Relaxed structures from a DFT study of these cases:
- an O vacancy near the interface of amorphous SiO2 on amorphous InGaZnO4 (model 2)
- an O vacancy with added 2 H near the interface of amorphous SiO2 on amorphous InGaZnO4 (model 2)

They can include metastable forms and reference structures, such as a clean host or a free molecule. Learned potentials proposed many of the starting structures, and made any amorphous part.

A periodic cell (Ga20H2In20O149Si35Zn20, charge +2), relaxed in r2SCAN:
246
Lattice="11 0 0 0 11 0 0 0 26.7144" pbc="T T T"
O 4.703 3.202 0.017
In 10.96 9.028 0.019
In 8.38 5.877 0.118
O 3.449 9.089 0.056
Zn 8.987 1.178 0.232
O 6.961 1.517 0.197
Zn 10.696 3.543 0.612
O 7.184 4.023 0.593
O 6.602 6.949 0.72
Zn 5.833 0.208 0.904
O 6.719 9.515 0.898
O 9.701 10.539 0.963
Ga 2.503 10.511 1.073
Zn 2.66 7.576 1.193
O 9.684 7.781 1.239
Zn 2.336 2.531 1.727
O 3.902 6.242 1.72
O 4.19 0.039 1.767
O 9.544 2.422 1.84
O 1.441 9.15 1.812
O 1.006 4.067 2.027
O 9.056 5.345 2.107
O 1.583 0.828 2.157
In 8.443 9.22 2.195
Zn 10.682 6.578 2.335
Zn 10.543 0.696 2.416
In 7.864 3.458 2.569
In 5.678 6.659 2.587
O 3.457 3.283 3.049
O 1.437 6.815 2.991
In 2.777 5.218 3.178
O 6.588 2.014 3.371
O 7.431 7.65 3.422
Ga 4.545 10.249 3.421
O 8.934 10.785 3.505
Ga 1.658 8.571 3.62
O 6.724 5.079 3.656
O 3.559 8.721 3.714
In 0.003 3.537 3.756
Ga 8.463 6.008 3.822
O 6.335 10.188 3.786
Zn 4.804 2.369 4.03
Zn 1.903 0.79 4.21
Ga 7.385 0.649 4.336
O 0.15 1.591 4.297
O 9.117 4.073 4.399
O 10.015 6.788 4.427
O 3.834 0.595 4.474
O 4.4 6.212 4.467
O 0.932 9.969 4.627
Zn 10.061 0.043 5.134
O 1.51 4.596 5.095
Zn 6.872 8.677 5.087
Ga 5.72 5.122 5.329
Ga 3.729 7.665 5.495
O 8.58 1.305 5.625
O 4.577 3.601 5.646
O 1.831 7.742 5.578
In 0.276 6.301 6.014
O 5.01 8.975 6.003
Ga 2.754 3.564 6.114
O 6.67 6.761 6.108
O 8.3 9.565 6.071
O 6.104 0.981 6.309
O 2.383 1.742 6.331
In 8.951 3.218 6.358
O 7.016 4.249 6.448
In 4.262 0.037 6.482
Ga 1.109 9.442 6.453
O 10.95 10.903 6.931
O 9.56 5.319 7.052
Zn 7.787 0.398 7.245
O 4.014 6.625 7.158
Zn 6.061 2.715 7.262
O 10.823 2.974 7.303
Ga 7.776 5.847 7.271
O 2.683 9.834 7.31
Ga 0.831 1.452 7.352
O 10.902 8.275 7.434
Zn 5.609 7.739 7.493
Ga 9.12 8.879 7.511
O 2.805 4.009 7.909
O 8.008 2.29 8.152
O 1.083 6.055 8.167
Zn 10.874 4.51 8.446
Ga 2.959 5.813 8.39
O 8.32 7.448 8.375
O 4.377 0.56 8.593
O 8.45 10.189 8.725
Zn 3.273 2.318 8.808
O 7.125 5.405 9.011
O 1.528 1.433 9.061
O 5.347 3.046 9.072
O 5.496 8.732 9.063
Ga 0.679 7.747 9.172
In 3.584 9.608 9.168
O 2.612 7.624 9.642
Ga 8.578 2.716 9.829
Ga 8.699 6.2 9.819
Ga 5.747 4.638 9.89
Zn 9.961 10.66 9.893
O 9.502 4.42 10.014
O 0.528 9.494 9.975
O 3.978 5.383 10.08
In 7.204 9.041 10.157
In 5.334 1.218 10.335
O 9.942 1.57 10.326
O 10.453 6.912 10.304
Ga 0.701 2.111 10.537
O 3.544 2.31 10.928
O 1.251 3.879 10.872
O 7.263 2.112 11.072
O 3.519 10.499 11.068
O 7.934 7.239 11.17
Ga 3.115 4.124 11.331
Ga 3.485 7.074 11.279
Zn 0.028 5.266 11.391
O 8.874 9.822 11.424
O 6.177 10.543 11.364
O 6.336 4.792 11.657
In 1.54 10.088 11.694
O 5.166 7.728 11.831
O 1.09 1.144 12.028
O 2.692 5.714 12.348
In 9.667 8.082 12.315
In 7.799 0.468 12.373
O 2.663 8.336 12.446
Zn 6.118 3.228 12.651
In 6.653 6.544 12.728
In 4.509 9.564 12.694
O 10.747 6.377 12.926
O 4.128 3.576 12.954
In 2.735 1.797 13.105
O 0.329 9.216 13.317
Zn 1.412 7.158 13.456
O 6.298 1.639 13.584
H 9.591 5.328 13.677
O 8.187 7.542 13.822
O 2.421 10.756 13.798
O 8.955 4.611 13.924
O 8.808 0.264 14.052
In 3.498 5.066 14.271
O 5.441 10.335 14.313
O 5.39 6.217 14.437
Si 1.152 10.024 14.53
H 10.525 2.698 14.596
O 2.203 3.171 14.684
Si 5.611 0.838 14.837
O 4.12 1.533 15.107
Si 9.531 3.637 15.122
O 2.257 6.491 15.174
O 0.127 0.005 15.268
Si 8.305 7.858 15.431
Si 9.522 10.723 15.355
O 1.665 8.954 15.614
O 9.264 9.131 15.587
O 8.209 2.864 15.669
O 4.178 8.165 15.749
Si 5.449 7.173 15.793
Si 3.17 2.636 15.868
O 6.767 8.068 15.901
Si 2.642 7.787 16.118
O 6.431 1.038 16.213
O 4.107 3.977 16.184
O 10.22 4.475 16.343
O 8.89 6.657 16.304
O 8.983 0.49 16.663
Si 7.867 1.642 16.692
O 5.295 6.152 17.033
O 2.43 2.097 17.142
Si 9.512 5.567 17.32
Si 4.792 4.704 17.515
O 2.513 7.591 17.694
O 5.982 3.8 18.031
O 7.903 2.193 18.205
O 8.359 4.851 18.188
O 0.435 0.864 18.337
O 10.527 6.289 18.332
Si 1.722 1.844 18.57
O 3.65 4.807 18.621
Si 7.44 3.645 18.73
O 1.25 3.237 19.232
Si 2.586 7.939 19.284
O 9.808 9.776 19.342
O 2.841 1.105 19.482
Si 10.725 0.108 19.591
O 3.028 9.464 19.55
Si 10.866 6.608 19.891
O 1.154 7.574 19.912
O 3.666 7.003 20.016
Si 3.801 5.407 20.137
O 7.375 3.684 20.33
O 9.81 1.179 20.406
Si 2.561 10.777 20.382
O 0.126 5.181 20.633
O 9.709 7.472 20.627
O 0.965 10.68 20.559
Si 1.225 3.984 20.678
O 5.269 5.155 20.685
Si 9.263 9.025 20.717
O 2.658 4.678 20.998
O 7.667 9.083 21.035
Si 6.429 4.361 21.459
O 0.982 2.83 21.785
O 3.245 10.951 21.816
Si 9.321 0.641 21.862
O 9.81 10.047 21.909
O 7.702 0.578 21.964
O 5.721 3.186 22.305
O 5.562 9.93 22.287
Si 7.156 10.053 22.26
O 7.226 5.415 22.35
O 9.982 1.579 22.992
Si 4.321 10.688 22.979
Si 0.429 2.285 23.197
O 9.549 5.003 23.436
O 8.694 7.41 23.382
O 4.885 1.054 23.639
Si 8.178 5.876 23.569
Si 5.242 2.62 23.715
O 7.751 9.755 23.746
O 1.338 1.232 24.053
O 3.872 3.351 24.244
O 0.449 3.514 24.232
O 3.666 9.809 24.162
O 0.882 6.03 24.292
Si 8.783 8.677 24.387
Si 10.724 4.913 24.512
O 6.412 2.917 24.809
O 3.201 7.285 24.82
O 10.238 9.158 24.819
O 7.503 5.655 24.991
Si 3.915 8.672 25.278
Si 2.003 6.363 25.406
O 5.519 8.443 25.394
Si 1.143 1.277 25.672
Si 3.398 3.525 25.772
O 8.087 8.213 25.811
O 2.661 4.946 25.973
O 10.193 4.933 26.07
O 10.73 1.861 26.21
O 2.331 2.344 26.307
O 1.443 10.808 26.273
Si 6.323 2.979 26.425
Si 6.64 8.294 26.521
O 1.263 7.166 26.605

A periodic cell (Ga20H2In20O149Si35Zn20, charge +2), relaxed in r2SCAN:
246
Lattice="11 0 0 0 11 0 0 0 26.7144" pbc="T T T"
In 0.009 9.016 0.012
O 7.004 1.477 0.148
In 8.388 5.844 0.078
O 3.475 9.074 0.071
Zn 9.041 1.154 0.208
O 7.248 3.983 0.542
Zn 10.718 3.534 0.611
O 6.637 6.928 0.725
Zn 5.878 0.2 0.921
O 6.763 9.495 0.909
O 9.751 10.521 0.953
Ga 2.547 10.507 1.077
Zn 2.688 7.556 1.2
O 9.745 7.758 1.234
Zn 2.383 2.552 1.685
O 3.942 6.238 1.745
O 4.239 0.009 1.789
O 9.565 2.393 1.821
O 1.473 9.151 1.817
O 1.025 4.06 2.031
O 1.637 0.845 2.144
O 9.061 5.333 2.098
In 8.499 9.177 2.183
Zn 10.719 6.532 2.333
Zn 10.592 0.685 2.4
In 7.894 3.448 2.547
In 5.72 6.647 2.609
O 3.519 3.286 3.005
O 1.476 6.804 2.989
In 2.827 5.212 3.213
O 6.616 1.989 3.337
O 7.469 7.63 3.446
Ga 4.574 10.236 3.458
O 8.998 10.739 3.491
Ga 1.675 8.56 3.629
O 6.756 5.058 3.687
In 0.054 3.52 3.78
Ga 8.496 5.979 3.834
O 3.57 8.717 3.752
O 6.367 10.17 3.819
Zn 4.831 2.36 4.045
Zn 1.938 0.768 4.205
Ga 7.462 0.622 4.251
O 0.182 1.561 4.291
O 9.146 4.029 4.391
O 10.061 6.729 4.435
O 3.863 0.589 4.5
O 4.444 6.219 4.5
O 0.962 9.947 4.658
O 1.538 4.581 5.123
Zn 6.892 8.651 5.119
Zn 10.104 0.012 5.153
Ga 5.748 5.104 5.368
Ga 3.737 7.658 5.526
O 8.58 1.248 5.606
O 4.578 3.608 5.629
O 1.833 7.715 5.612
O 5.029 8.961 6.031
In 0.281 6.277 6.067
O 8.352 9.491 6.091
Ga 2.785 3.563 6.16
O 6.704 6.73 6.192
In 8.965 3.176 6.342
O 6.085 1.003 6.419
O 2.433 1.732 6.369
In 4.263 0.056 6.54
O 7.017 4.219 6.507
Ga 1.135 9.402 6.499
O 10.989 10.875 6.96
O 9.564 5.269 7.08
Zn 7.776 0.341 7.226
O 3.985 6.606 7.197
O 10.859 2.933 7.283
Ga 0.88 1.42 7.385
Zn 6.114 2.698 7.411
Ga 7.777 5.782 7.376
O 2.71 9.816 7.355
Zn 5.592 7.698 7.514
O 10.93 8.229 7.508
Ga 9.141 8.812 7.552
O 2.833 4.009 7.958
O 8.055 2.274 8.113
O 1.061 6.005 8.278
Zn 10.888 4.437 8.461
Ga 2.971 5.802 8.475
O 8.405 7.373 8.491
O 4.413 0.543 8.696
O 8.445 10.144 8.717
Zn 3.341 2.318 8.85
O 1.622 1.408 9.077
O 7.139 5.332 9.14
O 5.496 8.659 9.097
O 5.317 3.048 9.198
In 3.617 9.592 9.216
Ga 0.663 7.66 9.291
O 2.613 7.566 9.681
Ga 8.625 2.651 9.797
Ga 8.715 6.125 9.937
Zn 9.955 10.631 9.89
O 9.547 4.372 10.054
Ga 5.816 4.555 10.139
O 0.48 9.409 10.051
O 10.031 1.538 10.208
O 4.008 5.338 10.234
In 7.207 9.005 10.155
In 5.328 1.228 10.486
Ga 0.768 2.047 10.553
O 10.513 6.834 10.605
O 7.311 2.008 10.934
O 1.3 3.804 10.918
O 3.542 2.256 11.13
O 3.48 10.443 11.122
O 7.929 7.198 11.247
Ga 3.422 7.009 11.334
O 8.851 9.801 11.403
O 6.147 10.441 11.384
Ga 3.135 4.096 11.465
Zn 10.967 5.032 11.537
In 1.509 10.031 11.748
O 6.474 4.694 11.882
O 5.101 7.667 11.859
O 1.068 1.068 12.053
In 7.75 0.474 12.296
In 9.601 8.094 12.343
O 2.497 5.705 12.413
O 2.597 8.289 12.481
In 4.496 9.509 12.711
In 6.611 6.568 12.795
In 2.721 1.727 13.133
O 4.189 3.723 13.078
O 10.557 6.222 13.289
O 6.04 1.472 13.35
Zn 6.255 3.426 13.389
O 10.187 3.777 13.395
O 0.252 9.072 13.415
O 9.27 0.848 13.512
Zn 1.346 7.169 13.521
H 9.89 2.863 13.574
O 8.057 7.867 13.845
O 2.338 10.659 13.844
H 8.286 5.378 13.87
Si 9.699 5.111 14.214
In 3.41 5.133 14.328
O 5.353 10.246 14.39
O 5.295 6.351 14.465
Si 1.056 9.988 14.594
O 2.11 3.121 14.654
Si 5.523 0.794 14.757
Si 9.484 0.305 15.009
O 7.349 3.424 15.025
O 4.048 1.529 15.081
O 0.068 0.062 15.231
O 2.14 6.522 15.247
O 8.648 9.927 15.323
Si 8.109 8.411 15.398
O 4.008 8.284 15.724
Si 3.079 2.626 15.848
O 9.941 5.177 15.807
Si 5.298 7.314 15.805
O 1.472 8.968 15.764
O 6.466 1.15 16.014
O 9.063 1.491 15.98
O 6.614 8.197 15.98
Si 7.662 2.295 16.137
O 3.936 4.017 16.208
Si 2.521 7.829 16.187
O 9.058 7.512 16.349
O 5.019 6.293 17.021
O 2.379 2.041 17.125
Si 9.382 6.092 17.074
Si 4.579 4.83 17.511
O 7.924 2.794 17.668
O 8.097 5.409 17.789
O 2.484 7.588 17.757
O 5.827 4.036 18.035
O 10.492 6.319 18.214
O 0.393 0.814 18.335
Si 7.387 4.087 18.444
Si 1.675 1.802 18.557
O 3.476 4.878 18.656
O 1.208 3.202 19.201
Si 2.526 7.935 19.345
O 9.775 9.751 19.33
O 2.798 1.087 19.485
Si 10.687 0.083 19.603
O 2.976 9.455 19.597
Si 10.792 6.592 19.8
O 1.067 7.572 19.909
O 7.457 4.032 20.061
O 3.576 7.005 20.128
Si 3.707 5.405 20.194
O 9.751 1.145 20.403
Si 2.52 10.779 20.412
O 0.047 5.153 20.514
O 9.612 7.425 20.537
Si 1.145 3.958 20.638
O 0.923 10.687 20.593
O 5.183 5.127 20.708
Si 9.21 8.987 20.691
O 2.562 4.65 21.033
O 7.62 9.049 21.025
Si 6.502 4.448 21.329
O 0.874 2.808 21.742
O 3.219 10.953 21.839
Si 9.286 0.597 21.865
O 9.769 9.997 21.89
O 7.668 0.538 21.969
O 5.959 3.189 22.203
O 7.27 5.5 22.258
O 5.532 9.883 22.284
Si 7.126 10.012 22.262
O 9.955 1.521 23.003
Si 4.335 10.713 22.971
Si 0.394 2.257 23.178
O 9.566 5.002 23.406
O 8.762 7.42 23.371
O 4.963 1.099 23.514
Si 8.203 5.895 23.52
Si 5.384 2.65 23.603
O 7.731 9.721 23.747
O 1.34 1.221 24.016
O 4.013 3.394 24.144
O 0.44 3.495 24.201
O 3.72 9.897 24.222
O 0.904 6.015 24.277
Si 8.804 8.678 24.387
Si 10.737 4.904 24.49
O 6.525 2.89 24.743
O 3.203 7.341 24.769
O 10.245 9.193 24.827
O 7.51 5.662 24.933
Si 3.941 8.698 25.283
Si 2.047 6.367 25.365
O 5.54 8.431 25.408
Si 1.201 1.281 25.642
Si 3.489 3.529 25.669
O 8.112 8.187 25.808
O 2.756 4.955 25.881
O 10.206 4.918 26.049
O 10.795 1.858 26.211
O 2.405 2.361 26.219
O 1.508 10.819 26.261
Si 6.393 2.943 26.358
Si 6.669 8.278 26.528
O 4.778 3.185 26.643
O 1.313 7.142 26.588

A periodic cell (Ga20H2In20O149Si35Zn20, charge +2), relaxed in r2SCAN:
246
Lattice="11 0 0 0 11 0 0 0 26.7144" pbc="T T T"
In 10.97 9.03 0.024
In 8.42 5.831 0.096
Zn 9.009 1.167 0.207
O 6.982 1.49 0.169
O 3.523 9.032 0.158
O 7.233 3.989 0.549
Zn 10.732 3.519 0.565
O 6.71 6.928 0.742
Zn 5.86 0.186 0.905
O 6.747 9.495 0.892
O 9.707 10.539 0.961
Ga 2.528 10.498 1.062
Zn 2.643 7.546 1.213
O 9.701 7.792 1.249
Zn 2.356 2.531 1.671
O 3.933 6.217 1.67
O 4.2 0.075 1.752
O 9.576 2.425 1.823
O 1.415 9.171 1.793
O 1.033 4.075 1.966
O 1.582 0.835 2.112
O 9.088 5.327 2.091
In 8.459 9.222 2.216
Zn 10.696 6.568 2.315
Zn 10.545 0.691 2.401
In 7.878 3.442 2.55
In 5.694 6.658 2.557
O 1.463 6.824 2.936
O 3.45 3.269 3.02
In 2.795 5.214 3.13
O 6.598 2.007 3.351
O 7.44 7.645 3.429
Ga 4.544 10.256 3.397
O 8.937 10.795 3.517
O 6.735 5.073 3.61
Ga 1.616 8.583 3.601
In 0.001 3.555 3.679
O 3.522 8.748 3.683
O 6.335 10.187 3.739
Ga 8.474 5.996 3.799
Zn 4.812 2.373 3.986
Zn 1.907 0.779 4.128
O 0.2 1.633 4.296
O 3.813 0.607 4.446
Ga 7.362 0.648 4.367
O 9.131 4.067 4.374
O 4.398 6.231 4.408
O 10.024 6.787 4.399
O 0.897 9.995 4.596
O 1.488 4.621 5.026
Zn 10.098 0.104 5.117
Zn 6.861 8.674 5.068
Ga 5.722 5.134 5.276
Ga 3.7 7.689 5.431
O 1.779 7.769 5.528
O 8.606 1.306 5.619
O 4.572 3.629 5.583
O 5.009 8.985 5.939
Ga 2.745 3.632 6.034
In 0.252 6.315 6.009
O 6.63 6.725 6.101
O 8.242 9.569 6.108
O 6.132 0.952 6.202
In 8.996 3.21 6.34
In 4.281 0.011 6.427
O 2.475 1.808 6.437
O 7.038 4.218 6.358
Ga 1.073 9.459 6.43
O 10.979 10.952 6.926
O 9.546 5.294 7.04
O 3.948 6.708 7.068
Zn 7.804 0.373 7.238
Zn 6.089 2.697 7.154
Ga 7.726 5.778 7.264
O 2.662 9.862 7.251
Ga 0.883 1.459 7.394
O 10.835 2.953 7.359
O 10.848 8.321 7.439
Zn 5.572 7.745 7.457
Ga 9.039 8.835 7.54
O 2.735 4.124 7.809
O 7.974 2.264 8.104
O 1.049 6.118 8.15
Ga 2.94 5.9 8.335
O 8.23 7.373 8.331
Zn 10.913 4.534 8.426
O 4.382 0.559 8.514
Zn 3.325 2.384 8.488
O 8.369 10.125 8.773
O 5.239 3.058 8.875
O 7.102 5.245 9.01
O 5.428 8.753 9.017
O 1.665 1.489 9.106
In 3.526 9.658 9.131
Ga 0.621 7.793 9.179
O 2.529 7.756 9.613
Ga 8.542 2.719 9.771
Ga 8.621 6.153 9.777
Ga 5.575 4.608 9.86
O 4.027 5.65 9.884
O 9.494 4.398 10.007
Zn 9.819 10.627 9.992
O 0.396 9.5 10.076
In 5.261 1.273 10.246
O 9.918 1.559 10.206
In 7.067 9.016 10.217
O 10.369 6.908 10.25
Ga 0.652 2.085 10.498
O 1.221 3.853 10.795
O 7.24 2.123 11.017
O 3.447 10.639 10.999
Ga 3.586 7.105 11.145
O 7.886 7.201 11.129
O 4.299 2.865 11.273
Zn 10.922 5.203 11.329
O 6.078 10.622 11.313
O 8.731 9.788 11.536
Ga 2.882 3.965 11.648
O 6.175 4.842 11.66
In 1.526 10.128 11.707
O 5.216 7.909 11.758
O 0.914 1.135 12.034
In 9.66 7.98 12.239
O 3 5.733 12.324
In 7.645 0.472 12.397
Zn 5.97 3.155 12.407
O 2.699 8.363 12.363
In 6.55 6.589 12.668
In 4.431 9.713 12.651
O 10.832 6.325 12.836
Zn 1.483 7.117 13.307
O 0.295 9.084 13.319
O 2.686 3.421 13.41
O 6.266 1.791 13.613
O 8.17 7.416 13.775
O 2.284 10.724 13.827
O 8.937 0.632 13.939
In 1.405 1.822 13.909
H 9.764 1.991 13.903
O 10.332 2.81 14.082
H 8.755 4.78 14.053
O 5.52 10.429 14.215
In 3.441 5.066 14.368
O 5.313 6.192 14.396
Si 1.085 9.88 14.525
Si 5.585 0.922 14.828
Si 9.395 3.846 14.997
O 0.093 0.003 15.146
O 4.137 1.526 15.248
O 2.187 6.513 15.158
Si 9.467 10.849 15.244
Si 8.242 7.902 15.332
O 9.033 9.303 15.321
O 8.209 2.966 15.649
O 4.104 8.203 15.646
Si 5.364 7.191 15.721
O 1.54 8.931 15.726
O 1.729 2.538 15.754
O 6.702 8.051 15.809
Si 2.595 7.786 16.114
O 6.508 1.045 16.159
Si 3.229 2.43 16.234
O 3.985 3.968 16.207
O 10.213 4.632 16.15
O 8.962 6.877 16.321
O 9.048 0.609 16.591
Si 7.886 1.725 16.661
O 5.173 6.191 16.968
Si 9.552 5.676 17.23
Si 4.731 4.737 17.498
O 2.587 7.583 17.691
O 3.215 1.959 17.753
O 5.992 3.893 17.955
O 8.379 4.927 18.043
O 7.914 2.278 18.167
O 10.603 6.283 18.272
O 0.766 0.827 18.443
Si 7.454 3.749 18.651
O 3.66 4.863 18.665
Si 2.031 1.81 18.855
O 1.421 3.241 19.287
Si 2.631 7.97 19.273
O 9.876 9.807 19.286
O 3.043 9.506 19.524
Si 10.864 0.086 19.595
Si 10.91 6.619 19.839
O 1.194 7.587 19.877
O 2.887 1.131 20.048
O 3.712 7.07 20.04
O 7.425 3.814 20.248
Si 3.837 5.476 20.172
O 9.933 1.181 20.367
O 9.733 7.486 20.54
O 0.167 5.197 20.585
Si 2.562 10.644 20.589
Si 1.295 4.031 20.702
O 5.314 5.233 20.686
Si 9.299 9.044 20.65
O 0.965 10.526 20.651
O 7.701 9.098 20.976
O 2.7 4.767 21.061
Si 6.498 4.445 21.423
Si 9.376 0.652 21.808
O 1.013 2.892 21.81
O 7.753 0.593 21.894
O 9.817 10.047 21.869
O 3.164 10.524 22.051
Si 7.222 10.066 22.222
O 5.82 3.26 22.273
O 7.305 5.497 22.302
O 5.631 9.921 22.311
O 10.017 1.585 22.955
Si 4.397 10.636 23.06
Si 0.456 2.297 23.194
O 9.598 5.014 23.41
O 8.787 7.44 23.372
O 4.88 1.118 23.461
Si 8.244 5.915 23.544
Si 5.286 2.656 23.648
O 7.816 9.782 23.714
O 1.37 1.232 24.027
O 3.926 3.388 24.202
O 0.467 3.505 24.253
O 0.922 6.032 24.265
Si 8.847 8.712 24.373
O 3.893 9.931 24.413
Si 10.763 4.92 24.495
O 6.447 2.88 24.771
O 3.195 7.355 24.802
O 10.292 9.212 24.814
O 7.553 5.677 24.955
Si 2.03 6.386 25.384
O 5.566 8.294 25.436
Si 3.99 8.651 25.374
Si 1.193 1.264 25.647
Si 3.441 3.544 25.729
O 8.149 8.238 25.792
O 2.713 4.971 25.931
O 10.233 4.938 26.052
O 10.774 1.827 26.199
O 1.518 10.798 26.239
O 2.369 2.361 26.262
Si 6.354 2.952 26.387
Si 6.719 8.262 26.53
O 1.273 7.162 26.588
O 4.741 3.206 26.692

A periodic cell (Ga20H2In20O149Si35Zn20, charge +4), relaxed in r2SCAN:
246
Lattice="11 0 0 0 11 0 0 0 26.7144" pbc="T T T"
In 10.97 8.946 0.01
O 6.984 1.425 0.126
In 8.376 5.801 0.087
O 3.484 9.021 0.169
Zn 10.707 3.51 0.619
O 7.248 3.921 0.571
O 6.639 6.877 0.742
O 9.615 10.479 0.841
Zn 5.815 0.145 0.866
O 6.705 9.454 0.912
Ga 2.497 10.481 1.089
Zn 2.647 7.529 1.249
O 9.706 7.764 1.268
Zn 2.354 2.524 1.699
O 3.905 6.174 1.713
O 4.164 0.08 1.76
O 1.383 9.169 1.82
O 9.697 2.437 2.018
O 1.041 4.072 2.007
O 9.06 5.317 2.092
Zn 10.51 0.596 2.193
O 1.493 0.847 2.174
In 8.442 9.173 2.195
Zn 10.701 6.53 2.32
In 7.904 3.444 2.572
In 5.668 6.63 2.582
O 1.45 6.823 2.982
O 3.407 3.219 3.114
In 2.756 5.184 3.164
O 6.613 1.995 3.325
O 7.417 7.636 3.426
Ga 4.552 10.251 3.404
O 9.03 10.779 3.454
O 6.735 5.063 3.643
Ga 1.622 8.582 3.621
In 10.98 3.422 3.675
O 3.536 8.736 3.689
O 6.358 10.192 3.744
Ga 8.472 5.998 3.802
Zn 4.84 2.351 4.015
Zn 1.906 0.782 4.143
Ga 7.452 0.628 4.246
O 9.151 4.088 4.409
O 9.995 6.829 4.406
O 3.82 0.593 4.454
O 4.39 6.213 4.457
O 0.916 9.997 4.623
O 0.369 1.752 4.764
Zn 10.156 0.151 5.089
O 1.501 4.626 5.058
Zn 6.851 8.664 5.067
Ga 5.734 5.133 5.302
Ga 3.706 7.672 5.461
O 8.584 1.294 5.574
O 4.607 3.615 5.627
O 1.798 7.765 5.569
Ga 2.766 3.604 6.009
In 0.26 6.297 5.956
O 4.998 8.983 5.961
O 6.637 6.753 6.117
O 8.208 9.581 6.115
O 6.072 0.99 6.31
In 8.987 3.201 6.34
In 4.254 0.018 6.445
O 7.045 4.24 6.416
O 2.56 1.789 6.522
Ga 1.085 9.458 6.454
O 10.95 10.919 6.962
O 9.579 5.318 7.059
O 3.976 6.697 7.149
Zn 7.75 0.366 7.183
Zn 6.051 2.729 7.203
Ga 7.768 5.822 7.242
Ga 0.857 1.473 7.295
O 2.665 9.857 7.299
O 10.862 8.305 7.447
O 10.747 2.913 7.489
Zn 5.581 7.782 7.478
Ga 9.077 8.872 7.511
O 2.707 4.088 7.799
O 7.96 2.263 8.114
O 1.073 6.137 8.223
Ga 2.924 5.834 8.326
O 8.268 7.419 8.343
Zn 10.955 4.545 8.417
Zn 3.278 2.331 8.478
O 4.373 0.549 8.585
O 8.398 10.157 8.769
O 5.192 3.062 8.999
O 7.091 5.33 9.002
O 1.606 1.465 9.067
O 5.418 8.739 9.082
Ga 0.637 7.797 9.175
In 3.53 9.699 9.183
Ga 8.598 2.745 9.735
O 2.561 7.83 9.696
Ga 5.579 4.693 9.771
Ga 8.663 6.192 9.763
Zn 9.898 10.67 9.89
O 9.489 4.44 10.026
O 3.866 5.48 9.999
O 0.434 9.516 10.032
In 7.132 9.033 10.164
In 5.294 1.244 10.27
O 10.396 6.945 10.308
O 9.899 1.574 10.364
Ga 0.675 2.106 10.482
O 1.254 3.894 10.77
O 7.26 2.162 10.991
O 7.888 7.229 11.113
Ga 3.557 7.211 11.189
O 3.513 10.729 11.16
Zn 10.958 5.226 11.343
O 6.162 10.599 11.36
O 4.095 2.6 11.496
Ga 2.951 4.212 11.505
O 8.835 9.812 11.539
O 5.989 4.859 11.621
In 1.519 10.079 11.69
O 5.215 7.907 11.805
O 1.087 1.135 11.976
In 9.679 7.985 12.244
In 7.796 0.52 12.261
Zn 6.008 3.171 12.313
O 2.947 5.893 12.356
O 2.744 8.464 12.442
In 6.555 6.564 12.623
In 4.54 9.699 12.744
O 10.879 6.366 12.883
In 2.811 1.633 12.992
O 2.718 3.63 13.377
Zn 1.488 7.25 13.4
O 0.375 9.189 13.376
O 6.272 1.788 13.477
O 8.201 7.223 13.726
H 10.642 4.911 13.903
O 2.398 10.801 13.889
O 8.895 0.42 14.083
O 10.524 3.952 14.082
H 9.16 1.344 14.324
In 3.507 5.223 14.339
O 5.418 6.147 14.421
O 5.433 10.567 14.392
Si 1.168 10.012 14.59
Si 5.61 1.107 14.813
O 4.031 1.758 15.074
O 2.24 6.613 15.184
O 9.198 8.98 15.245
Si 8.389 7.58 15.301
Si 9.498 10.527 15.421
O 0.058 10.907 15.356
O 1.336 2.712 15.564
Si 10.768 3.347 15.564
O 9.422 2.356 15.737
O 4.284 8.153 15.726
O 1.77 9.06 15.726
Si 5.487 7.075 15.805
O 6.913 7.783 15.937
O 6.697 1.516 15.959
Si 2.901 2.551 16.06
O 9.232 6.476 16.076
O 3.72 4.015 16.215
Si 2.726 7.853 16.159
Si 8.194 1.62 16.641
O 8.749 0.099 16.712
O 10.671 4.419 16.757
O 5.164 6.046 16.989
Si 9.63 5.531 17.342
O 2.831 1.857 17.471
Si 4.655 4.611 17.509
O 2.627 7.608 17.723
O 5.923 3.703 17.854
O 8.271 4.873 17.91
O 8.076 2.288 18.074
O 10.356 6.411 18.447
O 0.559 0.799 18.454
Si 7.399 3.678 18.569
O 3.641 4.734 18.713
Si 1.863 1.751 18.781
O 1.341 3.194 19.279
Si 2.629 7.923 19.328
O 9.828 9.736 19.41
O 3.046 9.445 19.626
Si 10.769 0.049 19.685
O 2.87 1.078 19.837
O 1.185 7.536 19.901
Si 10.868 6.619 19.974
O 3.695 6.975 20.053
O 7.346 3.726 20.162
Si 3.808 5.385 20.212
O 9.834 1.146 20.443
O 0.136 5.147 20.611
Si 2.556 10.67 20.574
Si 1.246 3.965 20.717
O 5.282 5.146 20.728
O 0.957 10.569 20.681
O 9.78 7.479 20.797
Si 9.278 9.012 20.806
O 2.659 4.679 21.082
O 7.678 9.055 21.093
Si 6.479 4.331 21.409
O 0.96 2.814 21.813
Si 9.3 0.64 21.902
O 7.681 0.556 21.993
O 9.797 10.056 21.983
O 3.182 10.735 22.026
O 5.812 3.137 22.262
O 7.332 5.351 22.28
Si 7.161 10.023 22.318
O 5.571 9.856 22.377
O 9.942 1.599 23.028
Si 4.357 10.628 23.101
Si 0.41 2.268 23.224
O 9.603 4.999 23.436
O 8.673 7.39 23.385
Si 8.209 5.838 23.545
O 4.932 1.042 23.618
Si 5.298 2.602 23.677
O 7.771 9.75 23.808
O 1.305 1.187 24.06
O 3.925 3.331 24.216
O 0.468 3.478 24.278
O 0.916 6 24.313
Si 8.793 8.636 24.407
O 3.746 9.863 24.376
Si 10.755 4.892 24.53
O 6.465 2.89 24.778
O 10.258 9.103 24.819
O 3.198 7.287 24.854
O 7.51 5.591 24.953
Si 2.032 6.326 25.431
O 5.535 8.338 25.436
Si 3.943 8.628 25.379
Si 1.148 1.244 25.676
Si 3.436 3.485 25.743
O 8.114 8.149 25.835
O 2.712 4.909 25.966
O 10.207 4.9 26.083
O 10.719 1.806 26.241
O 2.342 2.317 26.294
O 1.454 10.783 26.294
Si 6.358 2.913 26.39
Si 6.667 8.223 26.545
O 1.275 7.104 26.64
Zn 8.941 1.038 26.687
O 4.74 3.132 26.706
